Relaxed point defects in Cu2MgSiS4 (Pmn21)

Each is one defect in a periodic cell, named by the atoms that it adds and removes. Nearby atoms may have rearranged, and its site needn't be the most stable one. Unless it was free, the lattice is the bulk crystal's, which may come from another functional.

One interstitial Fe atom (Cu16FeMg8S32Si8, charge +1, atomic moments summing to 2.9 μB), relaxed in r2SCAN:
65
Lattice="7.5434 6.4059 -6.17 7.5434 -6.4059 -6.17 -7.5434 6.4059 -6.17" pbc="T T T"
S 7.554 4.509 -16.449
S 5.489 7.414 -16.234
Cu 5.635 5.242 -15.43
S 3.775 1.864 -13.378
S 11.319 1.963 -13.328
S 3.772 8.34 -13.31
S 1.722 5.331 -13.154
S 5.823 5.333 -13.153
S 7.555 2.289 -13.008
Mg 3.772 4.101 -12.524
Cu 1.863 1.115 -12.355
Cu 5.684 1.112 -12.352
Cu 9.43 1.092 -12.355
Si 7.559 4.328 -12.38
Cu 13.204 1.092 -12.35
Cu 1.864 7.514 -12.314
Cu 5.679 7.515 -12.313
Fe 3.769 6.696 -10.591
S 7.536 -1.898 -10.281
S -0.022 4.411 -10.251
S 7.567 4.417 -10.248
S 9.602 1.008 -10.067
S 2.059 1.057 -10.083
S 5.491 1.058 -10.081
S -2.049 7.415 -10.105
S 3.774 -2.287 -9.958
S 3.772 4.152 -10.017
S 1.789 7.51 -10.024
S 5.756 7.516 -10.018
S 11.317 -2.342 -9.936
Cu 9.453 -1.164 -9.261
Cu 1.912 -1.111 -9.262
Cu 5.635 -1.11 -9.263
Si 11.317 2.028 -9.306
Si 3.775 2.056 -9.308
Mg -0.009 2.165 -9.335
Mg 7.56 2.17 -9.336
Cu -1.905 5.263 -9.267
Cu 1.885 5.301 -9.324
Cu 5.657 5.3 -9.32
Si 3.784 8.516 -9.276
Mg -0.2 8.743 -9.259
S 3.774 1.969 -7.18
S 1.727 -1.054 -6.985
S 5.817 -1.054 -6.986
S 1.736 5.343 -7.01
S 5.809 5.343 -7.008
S -5.821 5.357 -6.993
S -1.721 5.357 -6.996
S 0.001 2.299 -6.878
S 7.545 2.3 -6.879
S 7.535 -4.118 -6.841
Mg -3.77 4.212 -6.252
Mg 3.773 -2.196 -6.207
Si 7.53 -2.079 -6.213
Cu 1.869 1.127 -6.213
Cu 5.678 1.126 -6.211
Mg 3.772 4.201 -6.222
Si 0.002 4.344 -6.247
Si 7.544 4.344 -6.245
S 2.059 1.007 -3.938
S 3.773 -2.334 -3.75
Si 3.776 2.005 -3.172
Cu 1.909 -1.143 -3.092
Mg 0.214 2.338 -3.092

One interstitial N atom (Cu16Mg8NS32Si8, charge -3), loosely relaxed in r2SCAN:
65
Lattice="7.5434 6.4059 -6.17 7.5434 -6.4059 -6.17 -7.5434 6.4059 -6.17" pbc="T T T"
S 7.412 4.508 -16.415
S 5.515 7.456 -16.158
Cu 5.461 5.227 -15.366
S 11.33 1.908 -13.282
S 3.771 1.999 -13.324
S 3.785 8.373 -13.306
S 1.824 5.36 -13.063
S 5.739 5.36 -13.075
S 7.49 2.303 -12.904
Cu 5.59 1.022 -12.354
Cu 1.785 7.585 -12.416
Cu 5.788 7.591 -12.412
Cu 1.963 1.002 -12.336
Cu 9.442 1.138 -12.274
Cu 13.215 1.133 -12.272
Si 0.097 4.363 -12.298
Si 7.456 4.355 -12.301
Mg 3.813 5.588 -11.375
S 7.671 -1.865 -10.257
S 3.569 3.451 -10.288
S 7.445 4.438 -10.164
S 0.069 4.461 -10.165
S 1.715 7.916 -10.18
S -2.069 7.39 -10.052
S 2.008 0.648 -10.031
S 5.54 0.741 -10.048
S 9.608 1.038 -9.993
S 3.789 -2.544 -9.77
Mg 0.143 2.145 -9.404
Mg 7.466 2.134 -9.375
N 3.783 6.171 -9.407
Si 3.754 1.663 -9.35
Si 11.33 2.085 -9.283
Cu 1.648 5.844 -9.261
Cu 5.869 5.793 -9.259
Si 3.794 7.908 -9.285
Si -3.771 8.454 -9.252
Cu 1.891 -1.474 -9.196
Cu 5.656 -1.407 -9.222
Cu 9.629 -1.188 -9.18
Cu -1.893 5.226 -9.233
Mg -0.258 8.75 -9.181
Mg 3.759 4.554 -8.081
S 3.782 2.019 -7.241
S 1.659 5.444 -6.998
S 5.879 5.428 -6.981
S 1.667 -1.097 -6.918
S 5.891 -1.093 -6.936
S 0.125 2.325 -6.942
S 7.434 2.311 -6.926
S -5.782 5.24 -6.944
S -1.77 5.25 -6.943
S 7.619 -4.099 -6.728
Mg 3.783 -2.243 -6.321
Cu 1.956 1.098 -6.172
Cu 5.597 1.087 -6.173
Si 0.04 4.341 -6.219
Si 7.501 4.329 -6.207
Mg -3.775 4.148 -5.986
S -1.669 1.487 -4.001
S 2.065 0.986 -3.88
S 3.771 3.992 -3.905
S 3.763 -2.307 -3.81
Cu 1.867 -1.181 -3.066
Mg 0.28 2.383 -3.007

One interstitial N atom (Cu16Mg8NS32Si8, charge -2, atomic moments summing to 0.8 μB), relaxed in r2SCAN:
65
Lattice="7.5434 6.4059 -6.17 7.5434 -6.4059 -6.17 -7.5434 6.4059 -6.17" pbc="T T T"
S 7.555 4.45 -16.36
S 5.649 7.57 -16.215
Si 3.875 8.519 -15.489
Cu 5.682 5.379 -15.361
S 3.78 1.895 -13.367
S 11.276 1.951 -13.351
S 3.838 8.424 -13.351
S 1.693 5.497 -13.257
S 5.699 5.254 -13.069
S 7.528 2.299 -13.007
Cu 5.766 7.485 -12.458
Cu 1.553 1.332 -12.396
Si 7.475 4.344 -12.366
Cu 1.938 7.588 -12.358
Cu 5.668 1.146 -12.289
Cu 9.394 1.146 -12.346
Cu 13.162 1.127 -12.317
Si -0.006 10.774 -12.331
Si 0.257 4.153 -12.245
Mg 3.162 3.917 -12.128
N 1.374 3.048 -11.515
S 7.568 -1.968 -10.308
S 7.557 4.439 -10.214
S -0.149 4.865 -10.155
S 5.461 7.352 -10.16
S 9.688 1.089 -10.085
S 2.081 7.444 -10.073
S 5.621 1.029 -9.999
S -2.048 7.535 -10.047
S 3.861 -2.35 -9.934
S 11.344 -2.236 -9.947
S 2.244 0.797 -9.917
S 3.823 4.034 -9.761
Mg 0.418 2.513 -9.748
Cu 9.453 -1.085 -9.323
Mg 7.648 2.202 -9.268
Si 3.813 8.426 -9.319
Mg 0.035 8.584 -9.297
Cu 5.723 -1.153 -9.156
Si 3.854 1.957 -9.21
Cu 1.893 5.234 -9.226
Cu 5.686 5.252 -9.2
Cu -2.076 5.39 -9.164
Cu 1.97 -1.317 -9.142
S 7.24 -4.134 -7.261
S 3.844 1.884 -7.073
S 0.039 2.339 -7.034
S 1.741 5.376 -6.952
S 1.701 -1.085 -6.908
S 5.923 -1.126 -6.902
S 5.8 5.347 -6.918
S -1.749 5.383 -6.924
S -5.854 5.455 -6.926
S 7.583 2.343 -6.818
Mg 3.847 -2.184 -6.265
Si 0.002 4.33 -6.268
Cu 5.756 1.019 -6.15
Cu 1.837 1.142 -6.212
Mg -3.801 4.246 -6.218
Mg 3.76 4.153 -6.234
S 2.105 1.062 -3.941
S 3.738 -2.26 -3.786
Mg -0.023 2.139 -3.434
Si 3.791 2.139 -3.128
Cu 1.886 -1.07 -3.04

One interstitial N atom (Cu40Mg20NS80Si20, charge -1), relaxed in r2SCAN:
161
Lattice="15.0869 0 0 7.5434 -6.4059 -12.3401 7.5434 12.8117 -6.17" pbc="T T T"
S 22.62 4.436 -16.515
S 15.087 4.447 -16.435
S 24.701 7.449 -16.231
S 17.05 7.491 -16.164
S 20.546 7.451 -16.239
S 28.187 7.468 -16.179
S 18.863 4.108 -16.14
S 26.378 4.104 -16.143
Si 18.864 2.063 -15.506
Si 26.382 2.06 -15.507
Mg 15.082 2.207 -15.478
Mg 22.623 2.218 -15.538
Cu 13.173 5.258 -15.477
Cu 16.993 5.282 -15.466
Cu 20.742 5.271 -15.463
Cu 24.497 5.271 -15.463
S 11.291 1.9 -13.371
S 18.872 1.907 -13.37
S 18.846 8.377 -13.322
S 26.451 8.358 -13.311
S 20.904 -1.036 -13.156
S 24.339 -1.036 -13.157
S 13.316 5.107 -13.202
S 16.848 5.135 -13.19
S 20.907 5.37 -13.176
S 24.35 5.367 -13.174
S 13.35 -1.077 -13.143
S 16.82 -1.082 -13.139
S 22.626 2.312 -13.073
S 15.084 -4.123 -13.02
S 22.623 -4.103 -13.024
S 15.087 2.183 -13.015
S 22.642 8.708 -13.04
Mg 11.288 -2.206 -12.394
Mg 18.877 -2.216 -12.382
Si 15.083 -2.082 -12.386
Si 22.622 -2.061 -12.388
Cu 9.384 1.136 -12.363
Cu 20.78 1.14 -12.365
Mg 11.247 4.121 -12.399
Mg 18.917 4.131 -12.403
Si 15.086 4.225 -12.392
Si 22.627 4.35 -12.417
Cu 20.764 7.544 -12.354
Cu 24.527 7.542 -12.352
S 15.094 8.058 -12.437
Cu 9.392 -5.262 -12.283
Cu 13.201 -5.284 -12.35
Cu 16.966 -5.29 -12.345
Cu 20.769 -5.27 -12.295
Cu 13.179 1.092 -12.344
Cu 16.99 1.088 -12.342
Cu 13.025 7.168 -12.306
Cu 17.173 7.233 -12.342
S 7.534 -1.924 -10.266
S 15.081 4.431 -10.254
S 22.623 4.441 -10.276
S 15.084 -1.964 -10.248
S 13.025 1.038 -10.063
S 17.139 1.038 -10.06
S 9.581 1.071 -10.088
S 20.573 1.083 -10.092
S 9.529 7.457 -10.06
S 20.633 7.463 -10.064
S 18.871 4.116 -9.954
S 12.906 7.347 -10.008
S 17.257 7.342 -10.022
S 11.302 10.491 -9.969
S 18.845 10.49 -9.96
S 11.299 -2.301 -9.938
S 18.865 -2.311 -9.925
S 11.288 4.106 -9.949
Mg 15.083 8.562 -9.858
Si 18.894 -4.357 -9.283
Si 11.275 -4.344 -9.294
Mg 15.081 -4.222 -9.33
Cu 9.443 -1.089 -9.281
Cu 13.177 -1.142 -9.258
Cu 16.99 -1.141 -9.253
Cu 20.713 -1.077 -9.287
Si 11.305 2.072 -9.313
Si 18.853 2.086 -9.313
Mg 7.535 2.208 -9.314
Mg 15.082 2.19 -9.309
Cu 9.419 5.285 -9.261
Cu 20.741 5.292 -9.265
Si 18.896 8.448 -9.292
Si 11.261 8.453 -9.289
Mg 22.627 8.662 -9.311
Cu 13.171 5.202 -9.216
Cu 16.99 5.207 -9.212
Mg 7.51 -4.068 -9.043
N 7.397 -3.327 -7.2
S 11.345 2.01 -7.175
S 18.799 2.034 -7.176
S 18.865 8.381 -7.152
S 11.294 8.389 -7.148
S 15.078 8.729 -7.108
S 13.351 -1.053 -6.981
S 16.826 -1.052 -6.974
S 9.298 -0.854 -7.012
S 5.755 -0.786 -7.02
S 9.266 5.405 -6.978
S 13.365 5.372 -6.957
S 16.79 5.374 -6.955
S 20.902 5.405 -6.982
S 9.259 11.797 -6.977
S 13.359 11.786 -7.038
S 16.8 11.781 -7.039
S 20.903 11.789 -6.98
S 15.076 2.293 -6.852
S 7.54 2.367 -6.856
S 7.537 8.725 -6.858
Si 7.499 -1.86 -6.403
Mg 11.242 -2.164 -6.253
Mg 18.946 -2.172 -6.27
Mg 11.322 10.643 -6.262
Mg 18.838 10.636 -6.266
Si 15.079 10.715 -6.331
Si 15.088 -2.061 -6.229
Cu 13.207 1.113 -6.174
Cu 16.946 1.115 -6.172
Cu 9.432 1.264 -6.158
Mg 11.307 4.24 -6.222
Si 15.078 4.335 -6.208
Mg 18.856 4.258 -6.218
Si 7.54 4.396 -6.221
Cu 9.403 7.566 -6.156
Cu 13.27 7.594 -6.235
Cu 16.887 7.595 -6.238
Cu 20.757 7.565 -6.155
Si 7.539 10.764 -6.228
Cu 5.623 1.315 -6.148
S 7.521 -1.882 -4.235
S 15.077 -1.917 -4.091
S 15.077 4.439 -4.07
S 7.537 4.476 -4.08
S 17.117 7.459 -3.951
S 13.025 1.043 -3.892
S 5.479 1.084 -3.888
S 9.586 1.074 -3.89
S 17.126 1.051 -3.889
S 5.491 7.45 -3.889
S 9.583 7.448 -3.887
S 13.041 7.459 -3.948
S 3.752 4.127 -3.759
S 11.315 4.118 -3.763
Cu 5.636 -1.125 -3.153
Cu 9.413 -1.131 -3.159
Cu 13.153 -1.139 -3.09
Cu 16.998 -1.131 -3.09
Si 3.752 2.082 -3.122
Si 11.313 2.074 -3.125
Mg 7.535 2.223 -3.146
Mg 15.074 2.193 -3.137
Cu 5.633 5.279 -3.08
Cu 9.441 5.276 -3.075
Cu 13.184 5.302 -3.097
Cu 16.968 5.306 -3.1
S 3.745 1.955 -0.983
S 11.328 1.95 -0.985

One interstitial N atom (Cu40Mg20NS80Si20, charge +1), loosely relaxed in r2SCAN:
161
Lattice="15.0869 0 0 7.5434 -6.4059 -12.3401 7.5434 12.8117 -6.17" pbc="T T T"
S 15.087 4.441 -16.425
S 22.631 4.444 -16.448
S 20.564 7.443 -16.23
S 24.697 7.442 -16.227
S 17.085 7.468 -16.198
S 28.174 7.471 -16.197
S 18.865 4.102 -16.125
S 26.394 4.102 -16.124
Si 18.862 2.052 -15.496
Si 26.399 2.052 -15.496
Mg 15.087 2.188 -15.505
Mg 22.631 2.199 -15.507
Cu 13.175 5.272 -15.463
Cu 17 5.272 -15.458
Cu 20.734 5.266 -15.444
Cu 24.526 5.267 -15.441
S 11.309 1.907 -13.359
S 18.864 1.906 -13.36
S 18.819 8.397 -13.325
S 26.437 8.401 -13.323
S 20.906 -1.033 -13.164
S 24.355 -1.035 -13.164
S 13.334 5.175 -13.188
S 16.839 5.171 -13.186
S 20.906 5.374 -13.162
S 24.356 5.374 -13.16
S 13.362 -1.069 -13.148
S 16.811 -1.07 -13.147
S 15.088 -4.126 -13.014
S 22.628 -4.1 -13.027
S 15.085 2.207 -13.025
S 22.633 2.315 -13.047
S 22.63 8.691 -13.026
S 15.082 7.913 -12.853
Mg 11.301 -2.209 -12.409
Mg 18.874 -2.208 -12.41
Si 15.087 -2.082 -12.385
Si 22.63 -2.052 -12.405
Cu 9.401 1.13 -12.357
Cu 20.777 1.133 -12.358
Mg 11.239 4.113 -12.391
Mg 18.937 4.112 -12.39
Si 15.085 4.222 -12.372
Si 22.63 4.354 -12.398
Cu 9.402 -5.266 -12.317
Cu 13.209 -5.289 -12.344
Cu 16.968 -5.289 -12.341
Cu 20.769 -5.269 -12.317
Cu 13.194 1.089 -12.337
Cu 16.976 1.09 -12.34
Cu 12.991 7.226 -12.286
Cu 17.169 7.226 -12.29
Cu 20.72 7.554 -12.349
Cu 24.538 7.552 -12.349
S 7.54 -1.913 -10.277
S 22.629 4.463 -10.26
S 15.087 -1.961 -10.246
S 15.084 4.423 -10.248
S 13.034 1.037 -10.062
S 17.141 1.038 -10.063
S 9.595 1.068 -10.081
S 20.58 1.072 -10.083
S 20.599 7.448 -10.059
S 9.573 7.45 -10.058
S 12.994 7.415 -10.02
S 17.176 7.415 -10.022
S 11.312 -2.302 -9.939
S 18.86 -2.301 -9.941
S 11.308 4.116 -9.945
S 18.86 4.117 -9.944
S 11.322 10.513 -9.94
S 18.85 10.511 -9.942
Mg 15.086 8.589 -9.403
Si 11.29 -4.347 -9.322
Si 18.883 -4.345 -9.32
Mg 15.087 -4.212 -9.331
Cu 9.45 -1.1 -9.288
Cu 13.186 -1.14 -9.26
Cu 16.988 -1.135 -9.26
Cu 20.719 -1.095 -9.289
Si 11.316 2.072 -9.308
Si 18.859 2.072 -9.308
Mg 7.545 2.216 -9.328
Mg 15.088 2.173 -9.294
Cu 9.436 5.281 -9.251
Cu 20.734 5.277 -9.252
Si 11.282 8.478 -9.287
Si 18.891 8.476 -9.288
Mg 22.629 8.627 -9.311
Mg 7.544 -4.089 -9.167
Cu 13.185 5.245 -9.238
Cu 16.983 5.247 -9.242
N 7.546 -3.365 -7.237
S 11.337 1.983 -7.169
S 18.836 1.982 -7.168
S 11.306 8.371 -7.155
S 18.868 8.373 -7.156
S 13.368 -1.045 -6.983
S 16.807 -1.046 -6.983
S 5.786 -0.904 -7.012
S 9.303 -0.902 -7.007
S 9.269 5.383 -6.976
S 13.368 5.367 -6.973
S 16.806 5.364 -6.975
S 20.906 5.385 -6.977
S 9.264 11.781 -6.974
S 13.37 11.77 -7.01
S 16.805 11.77 -7.009
S 20.91 11.781 -6.975
S 7.542 2.338 -6.867
S 7.542 8.71 -6.859
S 15.088 8.708 -6.924
S 15.085 2.29 -6.844
Si 7.545 -1.906 -6.341
Si 15.088 10.745 -6.252
Mg 11.298 -2.146 -6.228
Si 15.087 -2.066 -6.218
Mg 18.879 -2.143 -6.227
Cu 13.214 1.122 -6.17
Cu 16.958 1.123 -6.169
Cu 5.656 1.222 -6.158
Cu 9.429 1.226 -6.157
Mg 11.314 4.223 -6.222
Mg 18.863 4.223 -6.222
Si 15.087 4.337 -6.214
Si 7.544 4.372 -6.219
Cu 9.406 7.547 -6.165
Cu 13.231 7.549 -6.194
Cu 16.945 7.547 -6.197
Cu 20.766 7.546 -6.163
Mg 11.319 10.628 -6.247
Mg 18.855 10.629 -6.246
Si 7.543 10.754 -6.224
S 7.542 -1.995 -4.196
S 15.086 -1.945 -4.082
S 15.086 4.441 -4.08
S 7.543 4.46 -4.081
S 5.502 1.049 -3.888
S 9.583 1.045 -3.888
S 13.034 1.035 -3.894
S 17.139 1.036 -3.894
S 5.495 7.435 -3.894
S 9.592 7.436 -3.895
S 13.043 7.445 -3.917
S 17.131 7.446 -3.919
S 3.77 4.104 -3.766
S 11.313 4.103 -3.766
Cu 5.678 -1.141 -3.124
Cu 9.407 -1.144 -3.124
Cu 13.179 -1.134 -3.083
Cu 16.991 -1.132 -3.083
Si 3.769 2.06 -3.129
Si 11.317 2.059 -3.13
Mg 7.544 2.216 -3.137
Mg 15.086 2.193 -3.144
Cu 5.641 5.266 -3.083
Cu 9.444 5.269 -3.082
Cu 13.186 5.277 -3.099
Cu 16.986 5.281 -3.101
S 3.763 1.946 -0.989
S 11.324 1.946 -0.99

One interstitial N atom (Cu40Mg20NS80Si20, atomic moments summing to 0.8 μB), loosely relaxed in r2SCAN:
161
Lattice="15.0869 0 0 7.5434 -6.4059 -12.3401 7.5434 12.8117 -6.17" pbc="T T T"
S 22.626 4.436 -16.488
S 15.087 4.436 -16.434
S 20.55 7.445 -16.233
S 24.707 7.444 -16.232
S 17.055 7.488 -16.168
S 28.2 7.482 -16.172
S 18.863 4.106 -16.136
S 26.391 4.106 -16.135
Si 18.866 2.057 -15.507
Si 26.393 2.057 -15.508
Mg 15.087 2.193 -15.488
Mg 22.63 2.211 -15.521
Cu 13.18 5.269 -15.481
Cu 16.992 5.277 -15.478
Cu 20.739 5.267 -15.455
Cu 24.512 5.267 -15.454
S 11.298 1.901 -13.372
S 18.874 1.9 -13.371
S 18.821 8.391 -13.316
S 26.443 8.385 -13.315
S 20.905 -1.033 -13.156
S 24.353 -1.035 -13.158
S 13.334 5.151 -13.202
S 16.845 5.151 -13.2
S 20.905 5.374 -13.17
S 24.356 5.371 -13.17
S 13.362 -1.071 -13.147
S 16.814 -1.073 -13.144
S 22.63 2.317 -13.061
S 15.087 -4.126 -13.017
S 22.629 -4.098 -13.024
S 15.087 2.19 -13.018
S 22.63 8.697 -13.039
Mg 11.302 -2.206 -12.403
Mg 18.873 -2.21 -12.4
Si 15.087 -2.084 -12.385
Si 22.629 -2.055 -12.398
Cu 9.392 1.135 -12.362
Cu 20.782 1.136 -12.36
Mg 11.253 4.114 -12.407
Mg 18.925 4.113 -12.406
Si 15.089 4.22 -12.387
Si 22.63 4.355 -12.409
Cu 24.525 7.547 -12.354
Cu 20.736 7.55 -12.352
Cu 9.397 -5.268 -12.295
Cu 13.205 -5.283 -12.344
Cu 16.971 -5.284 -12.344
Cu 20.776 -5.271 -12.297
Cu 13.183 1.091 -12.345
Cu 16.988 1.09 -12.344
Cu 12.997 7.194 -12.271
Cu 17.189 7.2 -12.278
S 15.094 8.064 -12.346
S 7.541 -1.912 -10.265
S 15.087 4.428 -10.255
S 22.629 4.453 -10.269
S 15.087 -1.963 -10.247
S 13.031 1.039 -10.068
S 17.143 1.038 -10.066
S 9.591 1.068 -10.088
S 20.582 1.069 -10.087
S 9.545 7.453 -10.062
S 20.63 7.454 -10.061
S 11.301 4.11 -9.956
S 18.87 4.111 -9.955
S 12.939 7.369 -9.995
S 17.239 7.365 -9.998
S 11.316 10.499 -9.953
S 18.851 10.497 -9.953
S 11.312 -2.303 -9.938
S 18.859 -2.307 -9.936
Mg 15.09 8.604 -9.667
Si 18.891 -4.351 -9.302
Si 11.28 -4.347 -9.303
Mg 15.085 -4.22 -9.338
Cu 9.452 -1.093 -9.293
Cu 13.185 -1.138 -9.263
Cu 16.99 -1.136 -9.261
Cu 20.716 -1.092 -9.292
Si 11.313 2.073 -9.314
Si 18.861 2.074 -9.312
Mg 7.544 2.214 -9.323
Mg 15.087 2.184 -9.306
Cu 9.432 5.282 -9.259
Cu 20.739 5.281 -9.259
Si 11.26 8.464 -9.284
Si 18.914 8.462 -9.283
Mg 22.632 8.646 -9.313
Cu 13.178 5.206 -9.222
Cu 16.994 5.209 -9.22
Mg 7.536 -4.05 -9.076
S 11.344 1.998 -7.176
S 18.827 2.001 -7.175
N 7.522 -3.397 -7.14
S 11.297 8.378 -7.149
S 18.876 8.377 -7.149
S 13.361 -1.048 -6.986
S 16.813 -1.048 -6.983
S 5.776 -0.865 -7.021
S 9.304 -0.876 -7.022
S 9.27 5.388 -6.98
S 13.37 5.367 -6.966
S 16.803 5.365 -6.965
S 20.906 5.389 -6.981
S 15.084 8.724 -7.049
S 9.263 11.785 -6.977
S 13.364 11.782 -7.023
S 16.806 11.781 -7.022
S 20.91 11.784 -6.979
S 7.543 2.345 -6.863
S 15.085 2.291 -6.851
S 7.542 8.711 -6.864
Si 7.536 -1.87 -6.36
Mg 11.323 10.634 -6.256
Mg 18.849 10.633 -6.256
Si 15.085 10.727 -6.302
Mg 18.898 -2.153 -6.241
Mg 11.277 -2.148 -6.24
Si 15.087 -2.067 -6.229
Cu 13.213 1.118 -6.176
Cu 16.957 1.12 -6.175
Cu 9.436 1.247 -6.16
Cu 5.649 1.255 -6.155
Mg 11.314 4.229 -6.222
Mg 18.862 4.231 -6.221
Si 15.085 4.335 -6.212
Si 7.544 4.378 -6.221
Cu 9.403 7.549 -6.163
Cu 20.769 7.548 -6.159
Cu 13.256 7.572 -6.221
Cu 16.913 7.572 -6.226
Si 7.543 10.751 -6.23
S 7.54 -1.882 -4.208
S 15.083 -1.933 -4.092
S 15.084 4.435 -4.076
S 7.543 4.465 -4.081
S 13.034 1.038 -3.899
S 17.137 1.041 -3.898
S 5.488 1.072 -3.891
S 9.595 1.07 -3.893
S 5.497 7.442 -3.893
S 9.589 7.441 -3.893
S 13.049 7.455 -3.939
S 17.123 7.457 -3.942
S 3.76 4.12 -3.762
S 11.321 4.117 -3.763
Cu 5.646 -1.118 -3.133
Cu 9.433 -1.119 -3.133
Cu 13.17 -1.136 -3.09
Cu 16.995 -1.131 -3.089
Si 3.76 2.075 -3.127
Si 11.324 2.073 -3.129
Mg 7.543 2.216 -3.141
Mg 15.085 2.189 -3.143
Cu 5.64 5.272 -3.082
Cu 9.444 5.274 -3.079
Cu 13.191 5.294 -3.099
Cu 16.976 5.299 -3.101
S 11.333 1.949 -0.987
S 3.753 1.951 -0.985
